Relaxed structures: P4/nmm LaOCl(001) on P4/nmm NdOCl(001)

1 cell of LaOCl(001) on 1 of NdOCl(001), with [010] along [100]; the film is strained by −1.7% and −1.7% in the plane and +2.1% along its normal. The learned potential PET-MAD placed the film on the substrate, for up to three pairs of terminations. DFT then relaxed up to 6 Å on each side of the interface, with the rest of the substrate held and the rest of the film rigid, and the same atoms of each slab alone.

The interface (12 Cl, 6 La, 6 Nd and 12 O atoms), relaxed in r2SCAN+rVV10:
36
Lattice="4.0312 0 0 0 4.0312 0 0 0 53.76" pbc="T T F"
Cl 2.015 0.002 6.754
Nd 0.002 2.016 8.192
O 0.005 0.001 9.437
O 2.02 2.016 9.435
Nd 2.018 0.002 10.674
Cl 0 2.016 12.066
Cl 2.016 0 13.799
Nd 0 2.016 15.129
O 0 0 16.315
O 2.016 2.016 16.315
Nd 2.016 0 17.501
Cl 0 2.016 18.832
Cl 2.016 0 20.564
Nd 0.002 2.014 21.912
O 2.018 2.014 23.101
O 0.002 4.03 23.101
Nd 2.018 4.03 24.292
Cl 0.004 2.014 25.628
Cl 2.022 4.029 27.439
La 0.008 2.014 28.805
O 2.024 2.014 30.051
O 0.008 4.029 30.051
La 2.024 4.029 31.297
Cl 0.008 2.014 32.648
Cl 2.024 4.029 34.492
La 0.008 2.013 35.842
O 2.024 2.014 37.084
O 0.008 4.028 37.085
La 2.024 4.03 38.329
Cl 0.008 2.014 39.679
Cl 2.024 4.029 41.523
La 0.011 2.014 42.89
O 2.029 2.014 44.13
O 0.014 4.029 44.132
La 2.026 4.029 45.375
Cl 0.01 2.014 46.812

The strained slab of P4/nmm LaOCl(001) alone (6 Cl, 6 La and 6 O atoms), relaxed in r2SCAN+rVV10:
18
Lattice="4.0312 0 0 0 4.0312 0 0 0 33.6" pbc="T T F"
Cl 2.024 4.025 7.097
La 0.007 2.01 8.52
O 2.024 2.01 9.763
O 0.008 4.025 9.763
La 2.023 4.026 11.007
Cl 0.007 2.009 12.362
Cl 2.023 4.024 14.206
La 0.007 2.009 15.556
O 2.023 2.01 16.797
O 0.007 4.024 16.799
La 2.023 4.025 18.042
Cl 0.007 2.009 19.393
Cl 2.023 4.024 21.237
La 0.01 2.009 22.604
O 2.028 2.009 23.844
O 0.013 4.025 23.845
La 2.025 4.024 25.089
Cl 0.009 2.01 26.526
